Relaxed surfaces of Sc2AlC (P63/mmc)

Miller indices refer to the conventional cell with roughly a = 3.2 Å, c = 14.9 Å. A slab's termination, or an adsorbate's site, needn't be the most stable one. Unless it was free, the lattice is the bulk crystal's, which may come from another functional.

A (10-10) slab (8 Al, 8 C and 16 Sc atoms), relaxed in PBEsol with the first 16 atoms held:
32
Lattice="3.2592 0 0 0 14.9443 0 0 0 27.131" pbc="T T F"
Sc 1.63 1.233 11.213
Sc 1.63 6.239 11.213
Al 1.63 11.208 11.213
C 0 0 12.154
C 0 7.472 12.154
Al 1.63 3.736 13.095
Sc 1.63 8.706 13.095
Sc 1.63 13.711 13.095
Sc 0 1.233 14.036
Sc 0 6.239 14.036
Al 0 11.208 14.036
C 1.63 0 14.977
C 1.63 7.472 14.977
Al 0 3.736 15.918
Sc 0 8.706 15.918
Sc 0 13.711 15.918
Sc 0 1.252 8.487
Sc 0 6.22 8.487
Al 1.63 3.736 8.775
C 1.63 0.084 9.314
C 1.63 7.388 9.314
Sc 0 8.667 10.244
Sc 0 13.75 10.244
Al 0 3.736 10.899
Al 1.63 11.208 16.232
Sc 1.63 1.195 16.887
Sc 1.63 6.278 16.887
C 0 7.556 17.817
C 0 14.86 17.817
Al 0 11.208 18.356
Sc 1.63 8.724 18.644
Sc 1.63 13.692 18.644

A (0001) slab (2 Al, 2 C and 4 Sc atoms), relaxed in PBEsol with the first 3 atoms held:
8
Lattice="3.2592 0 0 -1.6296 2.8225 0 0 0 27.3417" pbc="T T F"
Al 1.63 0.941 12.42
Sc 0 1.882 14.922
C 0 0 16.156
Sc 1.63 0.941 7.584
C 0 0 8.67
Sc 0 1.882 10.013
Sc 1.63 0.941 17.381
Al 0 1.882 19.838

A (10-11) slab (8 Al, 8 C and 16 Sc atoms), relaxed in PBEsol with the first 13 atoms held:
32
Lattice="3.2592 0 0 1.6296 15.2085 0 0 0 26.9163" pbc="T T F"
C 3.259 6.295 11.377
Al 1.63 2.449 11.608
Sc 1.63 15.024 12.068
Sc 1.63 7.332 12.53
C 3.259 13.637 12.764
Sc 3.259 4.733 12.997
Sc 1.63 12.25 13.459
Al 3.259 9.617 13.919
C 1.63 5.771 14.15
Al 3.259 1.925 14.382
Sc 3.259 14.5 14.842
Sc 3.259 6.808 15.304
C 1.63 13.113 15.537
Sc 3.259 5.65 7.674
C 1.63 6.667 8.573
Al 3.259 2.894 9.334
Sc 1.63 0.32 9.35
Sc 3.259 7.803 9.759
C 1.63 14.217 10.007
Sc 1.63 5.22 10.297
Sc 3.259 12.809 10.668
Al 1.63 10.074 11.439
Sc 1.63 4.26 15.893
Al 1.63 9.217 16.08
Sc 3.259 11.745 16.235
Al 1.63 1.403 16.703
C 3.259 5.415 16.996
Sc 1.63 13.981 17.607
Sc 1.63 6.392 18.016
Al 3.259 8.896 18.175
C 3.259 12.57 18.311
Sc 1.63 11.276 18.924

A (20-21) slab (16 Al, 16 C and 32 Sc atoms), relaxed in PBEsol with the first 28 atoms held:
64
Lattice="3.2592 0 0 1.6296 30.0216 0 0 0 28.0124" pbc="T T F"
Sc 1.63 20.647 11.665
Al 1.63 3.1 11.898
C 3.259 14.347 12.015
Al 1.63 25.594 12.132
Sc 1.63 8.048 12.365
Sc 3.259 0.52 12.599
C 3.259 21.786 12.718
Sc 1.63 13.031 12.836
Sc 3.259 5.503 13.07
Al 1.63 17.978 13.303
C 3.259 29.225 13.42
Al 3.259 10.451 13.537
Sc 1.63 22.926 13.77
Sc 3.259 15.398 14.005
C 1.63 6.643 14.123
Sc 1.63 27.909 14.241
Sc 3.259 20.382 14.475
Al 3.259 2.835 14.708
C 1.63 14.082 14.825
Al 3.259 25.329 14.942
Sc 3.259 7.782 15.175
Sc 1.63 0.255 15.41
C 1.63 21.521 15.528
Sc 3.259 12.766 15.646
Sc 1.63 5.238 15.88
Al 3.259 17.713 16.113
C 1.63 28.96 16.23
Al 1.63 10.186 16.347
Sc 3.259 5.948 7.669
C 1.63 7.042 8.467
Sc 3.259 15.891 8.488
Al 1.63 18.349 8.996
Sc 3.259 20.861 8.953
C 1.63 14.654 9.208
Sc 3.259 8.292 9.544
Al 3.259 3.364 9.593
Sc 1.63 0.806 9.84
C 1.63 21.956 9.877
Sc 3.259 13.3 10.027
Sc 1.63 5.765 10.321
C 1.63 29.585 10.609
Sc 3.259 23.147 10.92
Al 1.63 10.679 11.017
Al 3.259 18.185 11.115
Sc 1.63 15.65 11.202
C 3.259 6.945 11.283
Sc 3.259 28.232 11.38
Sc 3.259 22.671 16.56
C 3.259 6.462 16.921
Sc 1.63 15.086 16.851
Sc 3.259 27.656 17.045
Al 1.63 2.515 17.075
Al 1.63 25.126 17.132
Sc 1.63 20.169 17.324
C 3.259 13.735 17.643
Sc 1.63 7.448 17.942
Sc 1.63 30.001 18.217
Al 3.259 9.951 18.444
Sc 1.63 12.507 18.412
C 3.259 21.367 18.359
C 3.259 28.657 19.04
Al 3.259 24.97 19.247
Sc 1.63 22.461 19.28
Sc 1.63 27.419 19.762

A (0001) slab (8 Al, 8 C and 16 Sc atoms), relaxed in PBEsol with the first 12 atoms held:
32
Lattice="3.2592 0 0 0 11.2902 0 0 0 27.3417" pbc="T T F"
Al 1.63 0.941 12.42
Al 0 3.763 12.42
Al 1.63 6.586 12.42
Al 0 9.408 12.42
Sc 0 1.882 14.922
Sc 1.63 4.704 14.922
Sc 0 7.527 14.922
Sc 1.63 10.349 14.922
C 0 0 16.156
C 1.63 2.823 16.156
C 0 5.645 16.156
C 1.63 8.468 16.156
Sc 1.63 0.942 7.585
Sc 0 3.764 7.586
Sc 1.63 6.586 7.586
Sc 0 9.409 7.586
C 0 0.001 8.672
C 1.63 2.823 8.671
C 0 5.646 8.672
C 1.63 8.468 8.673
Sc 0 1.883 10.013
Sc 1.63 4.705 10.014
Sc 0 7.528 10.014
Sc 1.63 10.351 10.014
Sc 1.63 0.97 17.345
Sc 0 3.76 17.37
Sc 1.63 6.558 17.365
Sc 0 9.428 17.397
Al 0 6.263 19.836
Al 0 1.777 19.851
Al 1.63 4.106 19.888
Al 1.63 10.826 19.867
